Relaxed structures from a DFT study of these cases:
- solid Hf(C12H20N)(C7H7) (C12H20N has SMILES CC(C)(C)c1ccc(C(C)(C)C)[n-]1, C7H7 has SMILES C1=CC=C[CH-]C=C1); molecular crystal, 4 formula units per primitive cell, hypothetical packing copied from the Zr analogue
- gaseous Hf(C12H20N)(C7H7) (C12H20N has SMILES CC(C)(C)c1ccc(C(C)(C)C)[n-]1, C7H7 has SMILES C1=CC=C[CH-]C=C1); 4 formula units per primitive cell, hypothetical packing copied from the Zr analogue

They can include metastable forms, forms that only their symmetry keeps from distorting, and reference structures, such as a clean host or a free molecule. Many lattices were held, and may come from another functional.

The crystal (Hf(C12H20N)(C7H7)), relaxed in rev-vdW-DF2 with the lattice free:
{"group": "P2_1/c", "cell": {"a": 6.346, "b": 29.567, "c": 9.942, "beta": 113.97}, "sites": [["C", "4e", 0.0501, 0.5756, 0.153], ["C", "4e", 0.1885, 0.1876, 0.1959], ["C", "4e", 0.2134, 0.2144, 0.0831], ["C", "4e", 0.2175, 0.5059, 0.3014], ["C", "4e", 0.2326, 0.1595, 0.6939], ["C", "4e", 0.2385, 0.1025, 0.9453], ["C", "4e", 0.2634, 0.704, 0.1777], ["C", "4e", 0.274, 0.5491, 0.2352], ["C", "4e", 0.3142, 0.078, 0.0806], ["C", "4e", 0.3399, 0.6689, 0.664], ["C", "4e", 0.3472, 0.7274, 0.316], ["C", "4e", 0.3645, 0.1712, 0.3304], ["C", "4e", 0.384, 0.5361, 0.1286], ["C", "4e", 0.3908, 0.6788, 0.1126], ["C", "4e", 0.4205, 0.2321, 0.0775], ["C", "4e", 0.4387, 0.1147, 0.9242], ["C", "4e", 0.4419, 0.5763, 0.363], ["C", "4e", 0.4581, 0.1355, 0.7904], ["C", "4e", 0.4946, 0.5964, 0.7968], ["H", "4e", 0.0164, 0.1737, 0.1686], ["H", "4e", 0.0248, 0.0872, 0.2706], ["H", "4e", 0.0563, 0.2192, 0.9834], ["H", "4e", 0.0604, 0.1098, 0.8726], ["H", "4e", 0.0758, 0.7018, 0.1207], ["H", "4e", 0.0774, 0.0541, 0.4316], ["H", "4e", 0.082, 0.6057, 0.0982], ["H", "4e", 0.0865, 0.1355, 0.6538], ["H", "4e", 0.0942, 0.0156, 0.7139], ["H", "4e", 0.1403, 0.5146, 0.3794], ["H", "4e", 0.1809, 0.653, 0.5853], ["H", "4e", 0.1917, 0.1867, 0.7552], ["H", "4e", 0.2032, 0.0636, 0.1289], ["H", "4e", 0.2146, 0.7407, 0.349], ["H", "4e", 0.2489, 0.1749, 0.5979], ["H", "4e", 0.2603, 0.5167, 0.0351], ["H", "4e", 0.2876, 0.6609, 0.0109], ["H", "4e", 0.3064, 0.1474, 0.3922], ["H", "4e", 0.3125, 0.6801, 0.7615], ["H", "4e", 0.336, 0.5781, 0.7275], ["H", "4e", 0.362, 0.072, 0.665], ["H", "4e", 0.3742, 0.0142, 0.8614], ["H", "4e", 0.3746, 0.6993, 0.6122], ["H", "4e", 0.3992, 0.2494, 0.9755], ["H", "4e", 0.4341, 0.5665, 0.0843], ["H", "4e", 0.4614, 0.0149, 0.3174], ["H", "4e", 0.4729, 0.6098, 0.8939], ["Hf", "4e", 0.4785, 0.1565, 0.1431], ["N", "4e", 0.3663, 0.6001, 0.456]]}

A free molecule (19 C, 27 H, 1 Hf and 1 N atoms), relaxed in rev-vdW-DF2:
48
pbc="F F F"
H 0.782 0.242 -3.974
H 2.366 -0.564 -3.988
H 2.062 0.777 -2.849
H 0.108 -3.057 -2.279
H 1.183 -2.807 -3.685
H -0.399 -1.982 -3.61
H 2.844 -0.808 -0.97
H 3.045 -2.141 -2.141
H 1.996 -2.353 -0.708
H -0.431 -2.265 2.17
H -1.66 -1.97 3.435
H -0.5 -0.686 2.993
H -3.684 -1.862 0.283
H -3.516 -2.636 1.884
H -2.32 -2.969 0.598
H -2.436 0.94 2.481
H -3.547 -0.349 3.02
H -3.776 0.408 1.428
H 1.705 3.261 -1.46
H -0.249 3.996 -0.333
H 3.37 1.736 -0.706
H -1.052 3.361 1.808
H 3.455 0.545 1.35
H -0.074 1.861 3.376
H 1.929 0.6 3.158
H -0.841 1.202 -2.518
H -2.587 1.266 -0.45
N -0.226 -1.083 -0.157
C 1.609 -0.103 -3.334
C 0.463 -2.316 -3.011
C 2.325 -1.638 -1.475
C -1.111 -1.513 2.597
C -2.959 -2.192 1.044
C -3.016 0.065 2.148
C 1.13 -1.123 -2.292
C -2.101 -1.005 1.538
C 1.6 2.92 -0.429
C 0.427 3.373 0.256
C 2.599 1.991 0.023
C -0.064 2.981 1.544
C 2.66 1.289 1.269
C 0.521 2.067 2.485
C 1.738 1.323 2.362
C -0.833 0.541 -1.654
C -1.754 0.575 -0.563
C 0.078 -0.511 -1.387
C -1.369 -0.458 0.328
Hf 0.508 1.071 0.396

A free molecule (19 C, 27 H, 1 Hf and 1 N atoms), relaxed in rev-vdW-DF2:
48
pbc="F F F"
H -1.891 -1.835 3.092
H -3.417 -0.925 3.068
H -1.863 -0.049 3.115
H -3.064 -2.174 -0.474
H -4.108 -2.216 0.977
H -2.545 -3.081 0.973
H -2.681 1.259 1.049
H -4.18 0.29 0.991
H -3.111 0.38 -0.44
H -0.434 0.382 -3.112
H 1 0.294 -4.178
H 1.053 1.262 -2.678
H 0.981 -3.078 -2.545
H 0.988 -2.212 -4.108
H -0.466 -2.172 -3.067
H 3.076 -0.919 -3.412
H 3.098 -1.831 -1.887
H 3.119 -0.045 -1.857
H 1.779 0.886 3.465
H 3.46 0.887 1.787
H -0.367 1.904 3.413
H 3.413 1.907 -0.358
H -1.36 3.176 1.667
H 1.667 3.178 -1.354
H -0.462 3.716 -0.46
H 0.343 -1.791 2.259
H 2.259 -1.79 0.346
N -0.675 -0.558 -0.677
C -2.38 -0.929 2.7
C -3.064 -2.174 0.627
C -3.131 0.332 0.658
C 0.664 0.336 -3.129
C 0.635 -2.17 -3.065
C 2.705 -0.925 -2.375
C -2.37 -0.902 1.166
C 1.171 -0.899 -2.369
C 1.578 1.517 2.598
C 2.593 1.518 1.585
C 0.277 2.117 2.559
C 2.557 2.119 0.285
C -0.321 2.887 1.507
C 1.505 2.888 -0.316
C 0.229 3.23 0.232
C 0.223 -1.448 1.234
C 1.234 -1.447 0.225
C -0.95 -0.922 0.636
C 0.639 -0.921 -0.949
Hf 0.593 0.948 0.595
